Relaxed crystal structures

K2MgSnSe4 (I-42m), relaxed in HSEsol:
{"group": "I-42m", "cell": {"a": 8.029, "c": 6.778}, "sites": [["K", "4c", 0, 0.5, 0], ["Mg", "2a", 0, 0, 0], ["Sn", "2b", 0, 0, 0.5], ["Se", "8i", 0.1703, 0.1703, 0.2598]]}

MgSe (Fm-3m), relaxed in HSEsol:
{"group": "Fm-3m", "cell": {"a": 5.433}, "sites": [["Mg", "4a", 0, 0, 0], ["Se", "4b", 0.5, 0.5, 0.5]]}

Cu2MgSnSe4 (I-42m), relaxed in HSEsol:
{"group": "I-42m", "cell": {"a": 5.767, "c": 11.307}, "sites": [["Cu", "4d", 0, 0.5, 0.25], ["Mg", "2a", 0, 0, 0], ["Sn", "2b", 0, 0, 0.5], ["Se", "8i", 0.2525, 0.2525, 0.1361]]}

Cu2MgSe2 (P-3m1), relaxed in HSEsol:
{"group": "P-3m1", "cell": {"a": 3.925, "c": 6.532}, "sites": [["Mg", "1a", 0, 0, 0], ["Cu", "2d", "1/3", "2/3", 0.6036], ["Se", "2d", "1/3", "2/3", 0.2318]]}

Cu2Mg2Se2S (R-3m), relaxed in HSEsol:
{"group": "R-3m", "cell": {"a": 3.84, "c": 28.602}, "sites": [["S", "3a", 0, 0, 0], ["Mg", "6c", 0, 0, 0.3841], ["Cu", "6c", 0, 0, 0.1433], ["Se", "6c", 0, 0, 0.2288]]}

Cu2Mg2Se2S (R3m), relaxed in HSEsol:
{"group": "R3m", "cell": {"a": 3.839, "c": 28.531}, "sites": [["Se", "3a", 0, 0, 0], ["Mg", "3a", 0, 0, 0.3882], ["Se", "3a", 0, 0, 0.7756], ["Cu", "3a", 0, 0, 0.148], ["Cu", "3a", 0, 0, 0.8629], ["S", "3a", 0, 0, 0.2285], ["Mg", "3a", 0, 0, 0.6116]]}

Cu4MgSe2S (R-3m), relaxed in HSEsol:
{"group": "R-3m", "cell": {"a": 3.911, "c": 29.193}, "sites": [["Mg", "3a", 0, 0, 0], ["S", "3b", 0, 0, 0.5], ["Se", "6c", 0, 0, 0.2811], ["Cu", "6c", 0, 0, 0.1953], ["Cu", "6c", 0, 0, 0.421]]}

Cu2Mg2Se2S (R3m), relaxed in HSEsol:
{"group": "R3m", "cell": {"a": 3.999, "c": 28.643}, "sites": [["Se", "3a", 0, 0, 0], ["Mg", "3a", 0, 0, 0.7256], ["Se", "3a", 0, 0, 0.4414], ["Cu", "3a", 0, 0, 0.139], ["S", "3a", 0, 0, 0.2199], ["Mg", "3a", 0, 0, 0.9073], ["Cu", "3a", 0, 0, 0.3045]]}

Cu2Mg2Se2S (P-3m1), no spin, relaxed in HSEsol:
{"group": "P-3m1", "cell": {"a": 3.846, "c": 9.584}, "sites": [["S", "1a", 0, 0, 0], ["Mg", "2d", "1/3", "2/3", 0.1498], ["Se", "2d", "1/3", "2/3", 0.686], ["Cu", "2d", "1/3", "2/3", 0.4313]]}

Cu2Mg2Se2S (P3m1), relaxed in HSEsol:
{"group": "P3m1", "cell": {"a": 3.834, "c": 9.666}, "sites": [["Se", "1a", 0, 0, 0], ["Mg", "1b", "1/3", "2/3", 0.1623], ["Se", "1c", "2/3", "1/3", 0.3237], ["Cu", "1b", "1/3", "2/3", 0.4441], ["Cu", "1c", "2/3", "1/3", 0.5775], ["S", "1b", "1/3", "2/3", 0.6827], ["Mg", "1c", "2/3", "1/3", 0.8412]]}
